Relaxed structures from a DFT study of a regular O atom near the interface of amorphous Al2O3 on amorphous In3GaZn2O8

They can include metastable forms and reference structures, such as a clean host or a free molecule. Learned potentials proposed many of the starting structures, and made any amorphous part.

A reaction's end (Al52Ga10HIn30O158Zn20, charge +1), relaxed in r2SCAN:
271
Lattice="11 0 0 0 11 0 0 0 26.1985" pbc="T T T"
O 7.536 9.476 0.25
O 0.332 10.072 0.212
In 8.239 3.523 0.392
In 2.548 3.751 0.638
O 5.542 7.16 0.622
Zn 6.929 0.238 0.814
Zn 3.591 0.342 0.777
O 9.223 5.189 1.005
Ga 5.726 5.27 1.044
In 3.471 7.46 1.107
In 9.396 9.122 1.076
O 5.969 3.198 1.152
O 1.321 7.737 1.167
O 3.847 5.222 1.417
In 0.087 6.038 1.416
Zn 0.046 2.438 1.622
O 9.18 2.247 1.707
O 3.271 9.677 1.743
O 3.287 2.044 1.914
Zn 1.336 9.721 1.959
O 1.037 3.99 2.277
O 5.841 0.119 2.434
O 9.446 7.504 2.406
O 0.859 0.801 2.556
O 8.849 10.534 2.566
Zn 8.451 5.748 2.701
In 5.323 2.13 2.79
O 6.521 5.633 2.754
O 3.948 7.267 3.176
Zn 4.106 5.187 3.41
Ga 10.322 0.113 3.497
Ga 2.329 1.552 3.467
Zn 8.865 2.756 3.52
O 0.568 6.527 3.627
O 0.24 9.456 3.634
In 4.281 9.469 3.572
O 7.161 1.987 3.929
O 9.437 4.529 4.008
Ga 10.195 7.754 4.112
In 7.26 10.715 4.131
O 4.693 3.529 4.211
O 6.149 8.939 4.215
O 3.53 0.378 4.277
In 0.639 4.449 4.322
Zn 2.313 7.133 4.288
O 10.056 1.533 4.593
In 6.386 6.897 4.55
O 2.647 5.3 4.827
O 1.766 2.584 4.891
O 8.526 7.147 4.998
O 2.944 8.722 5.23
Zn 1.179 9.504 5.372
In 6.318 2.892 5.614
O 8.845 10.19 5.55
O 6.835 5.01 5.673
O 10.834 8.124 5.907
Zn 4.3 0.511 6.038
O 6.334 0.509 5.966
In 8.946 5.04 6.04
In 3.161 3.882 6.161
O 0.089 4.852 6.323
O 5.168 6.965 6.284
In 9.165 1.077 6.439
Zn 1.185 1.586 6.519
O 4.527 2.381 6.618
O 8.157 2.985 6.72
In 8.845 8.432 6.797
O 1.233 10.657 6.868
Zn 0.379 6.589 7.06
In 3.875 8.274 7.13
Zn 5.86 5.499 7.308
O 10.636 1.886 7.585
O 9.352 6.483 7.642
O 4.292 10.32 7.616
O 2.127 2.862 7.721
O 1.765 7.774 7.899
O 7.176 8.777 7.99
In 6.413 10.783 7.98
O 4.18 4.728 8.069
Ga 0.947 9.495 8.231
O 8.33 0.591 8.327
In 4.007 2.568 8.693
In 7.778 2.805 8.803
O 5.957 1.736 8.915
O 6.849 4.844 8.904
O 10.189 9.25 8.872
In 0.417 3.051 9.069
Zn 8.627 5.677 9.232
O 4.364 8.049 9.249
O 9.47 3.916 9.645
Zn 2.281 7.512 9.837
In 6.565 8.201 9.906
O 1.818 9.681 9.863
In 3.95 10.133 9.872
In 9.343 0.09 10.031
O 3.255 1.111 9.99
In 4.828 5.224 10.029
O 6.068 10.24 10.2
O 10.861 1.4 10.437
O 1.839 3.77 10.401
O 8.522 7.26 10.43
Ga 10.177 8.117 10.408
Zn 1.504 0.476 10.662
O 4.658 3.273 10.719
O 0.532 6.946 10.687
O 8.019 1.692 10.844
Zn 6.004 1.63 10.905
O 3.208 6.302 11.063
O 6.029 6.512 11.125
Ga 3.034 2.781 11.548
O 9.874 9.603 11.599
In 9.232 3.11 11.685
In 1.437 5.31 11.877
O 3.754 9.527 12.01
Zn 7.844 6.436 12.144
O 2.175 1.304 12.317
In 4.503 7.473 12.285
O 10.885 3.892 12.471
O 7.978 4.572 12.588
O 5.381 1.218 12.67
O 6.273 8.553 12.681
H 9.966 0.493 12.794
Zn 5.556 10.335 12.758
O 2.893 4.059 12.886
O 10.134 1.286 13.322
Ga 9.932 8.909 13.34
O 8.702 7.545 13.532
Ga 1.03 1.458 13.675
In 2.49 9.421 13.652
O 0.64 8.364 13.758
O 0.875 5.657 14.004
O 3.426 7.489 14.001
Ga 5.956 2.005 14.205
O 5.737 3.849 14.227
Al 10.951 4.208 14.186
Al 7.571 4.198 14.277
O 7.787 2.373 14.435
Zn 3.916 4.48 14.352
In 7.116 8.496 14.599
O 1.373 10.922 14.583
O 6.368 10.461 14.677
O 0.875 2.848 14.806
O 9.433 9.931 14.843
O 9.428 4.485 15.031
Al 0.752 7.069 14.966
In 9.14 1.046 15.335
O 7.276 5.689 15.348
O 3.086 9.349 15.721
O 5.266 1.567 15.927
O 4.062 5.735 15.897
O 10.21 7.239 15.872
Al 3.654 7.606 15.858
O 5.619 7.665 15.948
Al 8.957 5.967 15.963
O 1.935 6.859 16.215
Al 6.131 0.044 16.307
O 2.996 3.502 16.306
Al 9.771 8.941 16.334
Al 1.852 10.487 16.293
Al 5.776 5.836 16.401
Al 1.236 2.632 16.589
O 8.079 8.447 16.625
O 10.381 2.039 16.747
Al 2.38 5.172 16.699
O 7.809 0.365 16.841
O 2.065 1.114 16.88
O 0.294 9.706 16.942
Al 4.537 2.85 16.965
O 0.62 4.322 17.029
O 5.732 4.165 17.228
Al 9.773 3.585 17.417
O 5.486 9.826 17.399
O 8.873 5.156 17.536
Al 6.534 8.263 17.502
O 8.033 2.872 17.836
O 3.852 7.729 17.869
O 6.612 6.402 17.972
Al 7.254 4.445 18.13
O 2.589 10.233 18.215
Al 7.89 1.226 18.386
Al 4.085 9.381 18.361
O 4.194 2.014 18.459
O 2.534 5.296 18.453
Al 2.53 1.114 18.723
Al 0.827 9.618 18.687
O 1.413 2.58 18.757
Al 2.696 6.956 18.958
Al 1.092 4.383 19.103
O 6.442 0.605 19.186
O 10.19 3.5 19.202
O 1.313 7.996 19.167
O 6.81 8.553 19.255
O 10.138 9.104 19.279
O 9.313 0.886 19.384
O 0.792 0.222 19.546
Al 10.87 1.853 19.533
O 0.02 5.762 19.459
Al 7.192 6.821 19.704
O 7.485 4.749 19.88
Al 10.645 7.448 19.922
Al 5.048 1.554 19.985
Al 9.414 5.051 19.976
O 8.903 6.823 20.045
O 4.509 9.369 20.15
Al 6.352 10.002 20.31
Al 9.449 10.354 20.28
O 3.322 0.891 20.414
O 3.407 6.792 20.559
O 1.821 4.314 20.898
O 5.906 6.407 20.875
O 5.888 2.849 20.97
O 7.943 10.226 21.088
O 0.429 1.916 21.263
Al 6.105 4.652 21.326
Al 4.8 7.777 21.312
O 5.536 0.379 21.403
Al 0.936 0.204 21.469
O 2.047 9.829 21.544
Al 3.765 10.487 21.499
O 0.121 7.443 21.636
O 9.81 4.648 21.652
Al 2.917 5.506 21.651
O 10.393 10.418 21.742
O 6.142 8.8 21.978
Al 1.349 3.105 22.096
O 4.337 4.586 22.21
Al 6.475 1.692 22.309
Al 1.671 8.166 22.399
Al 0.083 5.769 22.546
O 3.595 8.29 22.59
O 8.14 2.283 22.69
Al 7.527 9.58 22.677
O 7.154 4.856 22.831
O 1.862 6.313 22.811
O 2.74 2.418 23.006
Al 8.778 4.07 22.973
O 0.62 4.056 23.339
O 3.947 10.916 23.31
O 0.988 0.431 23.434
Al 10.424 10.007 23.441
Al 4.114 3.41 23.518
O 8.952 8.905 23.486
O 7.002 0.088 23.585
O 5.557 2.393 23.693
O 9.811 5.894 23.803
Al 2.621 0.869 23.89
O 0.717 8.815 23.87
O 4.968 6.437 24.076
Al 6.516 5.764 24.236
Al 4.104 7.905 24.219
Al 8.499 1.485 24.265
Al 9.214 7.383 24.436
Al 5.378 10.799 24.362
O 9.804 0.323 24.579
O 9.308 3.357 24.599
O 7.516 7.115 24.849
O 5.347 9.094 24.825
Al 0.032 3.869 24.966
O 3.978 3.393 25.301
Al 0.5 0.617 25.372
O 2.78 8.043 25.355
O 2.318 0.628 25.567
Al 5.654 2.586 25.597
O 6.559 4.604 25.574
Al 0.988 8.411 25.631
O 7.428 1.784 25.663
O 5.156 0.764 25.839
O 10.233 7.772 25.816
Al 6.512 8.211 25.834
O 0.431 2.346 25.862
O 0.992 4.965 25.971

A reaction's end (Al52Ga10HIn30O158Zn20, charge +1), relaxed in HSE06:
271
Lattice="11 0 0 0 11 0 0 0 26.1985" pbc="T T T"
O 7.536 9.466 0.244
O 0.326 10.058 0.207
In 8.246 3.526 0.385
In 2.575 3.752 0.648
O 5.529 7.176 0.604
Zn 6.925 0.226 0.798
Zn 3.595 0.337 0.771
O 9.242 5.172 1.014
Ga 5.734 5.293 1.035
O 5.986 3.201 1.135
In 3.47 7.468 1.099
O 1.321 7.713 1.143
In 9.388 9.105 1.06
O 3.862 5.224 1.412
In 0.097 6.018 1.402
Zn 0.059 2.426 1.608
O 9.189 2.262 1.698
O 3.269 9.671 1.75
O 3.295 2.038 1.917
Zn 1.331 9.713 1.949
O 1.053 3.979 2.277
O 5.849 0.135 2.426
O 9.47 7.5 2.381
O 0.864 0.799 2.563
O 8.855 10.51 2.562
O 6.526 5.665 2.739
Zn 8.463 5.747 2.702
In 5.348 2.135 2.762
O 3.933 7.264 3.163
Zn 4.098 5.162 3.404
Ga 10.322 0.1 3.484
Ga 2.338 1.544 3.471
Zn 8.874 2.73 3.519
O 0.573 6.511 3.611
O 0.247 9.452 3.633
In 4.251 9.453 3.583
O 7.161 1.979 3.93
O 9.439 4.511 4.006
Ga 10.209 7.748 4.083
In 7.247 10.716 4.122
O 4.709 3.503 4.182
O 6.125 8.948 4.203
O 3.505 0.346 4.291
In 0.639 4.444 4.311
Zn 2.318 7.104 4.288
In 6.381 6.908 4.537
O 10.048 1.5 4.596
O 2.656 5.27 4.834
O 1.764 2.579 4.891
O 8.514 7.146 4.948
O 2.921 8.7 5.237
Zn 1.165 9.497 5.394
In 6.307 2.899 5.591
O 8.809 10.199 5.554
O 6.834 5.012 5.657
O 10.8 8.123 5.884
Zn 4.322 0.518 6.031
O 6.342 0.518 5.971
In 8.94 5.021 6.019
In 3.127 3.867 6.187
O 0.079 4.875 6.29
O 5.17 6.974 6.266
In 9.146 1.078 6.44
Zn 1.156 1.591 6.524
O 4.527 2.397 6.613
O 8.125 2.981 6.712
In 8.809 8.414 6.728
O 1.172 10.659 6.887
Zn 0.344 6.603 7.051
In 3.872 8.272 7.114
Zn 5.846 5.489 7.286
O 10.595 1.984 7.534
O 9.311 6.479 7.602
O 4.317 10.303 7.599
O 2.127 2.838 7.746
O 1.737 7.782 7.894
O 7.183 8.785 7.945
In 6.428 10.788 7.975
O 4.169 4.716 8.062
O 8.336 0.603 8.344
Ga 0.933 9.499 8.257
In 4.017 2.545 8.69
In 7.775 2.813 8.788
O 5.967 1.737 8.933
O 6.832 4.845 8.894
O 10.193 9.275 8.925
In 0.401 3.029 9.08
Zn 8.606 5.689 9.211
O 4.366 8.031 9.204
O 9.453 3.926 9.642
Zn 2.238 7.526 9.836
In 6.548 8.166 9.819
O 1.85 9.662 9.864
In 3.974 10.103 9.853
O 3.301 1.067 9.959
In 4.786 5.24 10.007
In 9.344 0.111 10.051
O 6.079 10.182 10.177
O 10.913 1.351 10.371
O 1.784 3.809 10.409
O 8.495 7.268 10.423
Ga 10.141 8.139 10.438
Zn 1.567 0.475 10.662
O 4.611 3.294 10.707
O 0.493 6.965 10.713
O 8.037 1.733 10.848
Zn 5.997 1.658 10.916
O 3.18 6.323 11.05
O 5.986 6.537 11.079
Ga 2.991 2.869 11.558
O 9.844 9.617 11.633
In 9.164 3.212 11.681
In 1.391 5.348 11.882
O 3.76 9.52 12.027
Zn 7.781 6.52 12.168
O 2.182 1.373 12.303
In 4.483 7.469 12.277
O 10.851 3.888 12.475
O 7.94 4.637 12.617
O 5.447 1.192 12.679
H 9.983 0.499 12.814
O 6.248 8.488 12.754
Zn 5.572 10.301 12.773
O 2.881 4.142 12.885
O 10.169 1.268 13.361
Ga 9.931 8.931 13.375
O 8.697 7.58 13.564
Ga 1.052 1.462 13.682
In 2.508 9.39 13.679
O 0.64 8.381 13.792
O 0.816 5.679 13.983
O 3.438 7.474 14.011
Ga 5.978 1.991 14.218
O 5.736 3.832 14.244
Al 10.94 4.205 14.188
Al 7.563 4.207 14.297
O 7.803 2.383 14.434
Zn 3.921 4.472 14.371
In 7.11 8.492 14.643
O 1.45 10.935 14.578
O 6.38 10.454 14.7
O 0.896 2.863 14.804
O 9.453 9.951 14.879
O 9.426 4.485 15.043
Al 0.739 7.068 14.979
In 9.144 1.058 15.344
O 7.278 5.681 15.379
O 3.09 9.328 15.741
O 5.282 1.562 15.937
O 4.071 5.729 15.922
O 10.205 7.24 15.894
Al 3.655 7.588 15.872
Al 8.962 5.96 15.979
O 5.625 7.654 15.978
O 1.936 6.83 16.207
Al 6.145 0.041 16.326
O 3.012 3.498 16.312
Al 1.869 10.484 16.301
Al 5.78 5.832 16.43
Al 9.777 8.945 16.353
Al 1.24 2.633 16.591
O 8.081 8.46 16.644
O 10.387 2.051 16.737
Al 2.391 5.162 16.72
O 7.817 0.384 16.848
O 2.063 1.114 16.89
O 0.31 9.702 16.946
Al 4.551 2.845 16.975
O 0.636 4.317 17.042
O 5.744 4.16 17.248
Al 9.785 3.583 17.431
O 5.497 9.821 17.412
Al 6.54 8.256 17.521
O 8.889 5.152 17.551
O 8.049 2.878 17.854
O 3.848 7.722 17.88
O 6.626 6.395 17.988
Al 7.268 4.448 18.142
O 2.598 10.236 18.216
Al 7.901 1.232 18.396
Al 4.088 9.375 18.362
O 4.202 2.01 18.464
O 2.538 5.294 18.468
Al 2.539 1.114 18.727
Al 0.838 9.617 18.689
O 1.422 2.577 18.767
Al 2.698 6.952 18.972
Al 1.095 4.378 19.11
O 6.452 0.609 19.188
O 10.208 3.5 19.21
O 1.32 7.997 19.174
O 6.806 8.54 19.269
O 10.149 9.103 19.275
O 9.329 0.886 19.381
Al 10.885 1.851 19.541
O 0.028 5.763 19.461
O 0.8 0.218 19.551
Al 7.2 6.812 19.72
O 7.494 4.754 19.891
Al 10.652 7.447 19.922
Al 5.057 1.551 19.989
Al 9.424 5.055 19.975
O 8.913 6.822 20.043
O 4.512 9.369 20.148
Al 6.354 9.999 20.311
Al 9.463 10.354 20.273
O 3.333 0.888 20.413
O 3.418 6.786 20.566
O 1.826 4.316 20.907
O 5.914 6.403 20.889
O 5.893 2.85 20.976
O 7.953 10.225 21.074
O 0.444 1.911 21.267
Al 6.112 4.649 21.341
Al 4.809 7.778 21.313
O 5.546 0.382 21.4
Al 0.944 0.199 21.47
O 2.056 9.829 21.546
Al 3.772 10.486 21.494
O 9.822 4.647 21.646
O 0.129 7.442 21.634
Al 2.923 5.506 21.66
O 10.399 10.417 21.737
O 6.146 8.812 21.968
Al 1.353 3.107 22.1
O 4.338 4.582 22.224
Al 6.488 1.696 22.311
Al 1.676 8.165 22.396
Al 0.086 5.769 22.536
O 3.598 8.291 22.586
O 8.145 2.304 22.698
Al 7.531 9.592 22.663
O 7.158 4.861 22.841
O 1.861 6.314 22.81
O 2.736 2.421 23.019
Al 8.798 4.108 22.988
O 0.618 4.058 23.338
O 3.952 10.923 23.297
O 0.992 0.424 23.43
Al 10.424 10.004 23.432
Al 4.119 3.399 23.523
O 8.951 8.91 23.47
O 7.007 0.096 23.568
O 5.558 2.383 23.694
O 9.784 5.894 23.771
Al 2.622 0.862 23.884
O 0.717 8.814 23.862
O 4.976 6.456 24.071
Al 6.516 5.774 24.235
Al 4.106 7.918 24.215
Al 8.519 1.508 24.261
Al 5.385 10.814 24.341
Al 9.211 7.388 24.415
O 9.808 0.323 24.564
O 9.324 3.36 24.604
O 7.516 7.128 24.836
O 5.349 9.111 24.81
Al 0.056 3.831 24.968
O 3.99 3.386 25.304
Al 0.506 0.593 25.358
O 2.784 8.049 25.351
O 2.322 0.599 25.555
O 7.437 1.792 25.649
Al 5.664 2.578 25.592
O 6.573 4.632 25.584
Al 0.986 8.406 25.622
O 5.166 0.76 25.831
O 10.23 7.774 25.792
Al 6.506 8.217 25.814
O 0.437 2.313 25.852
O 1.005 4.923 25.977
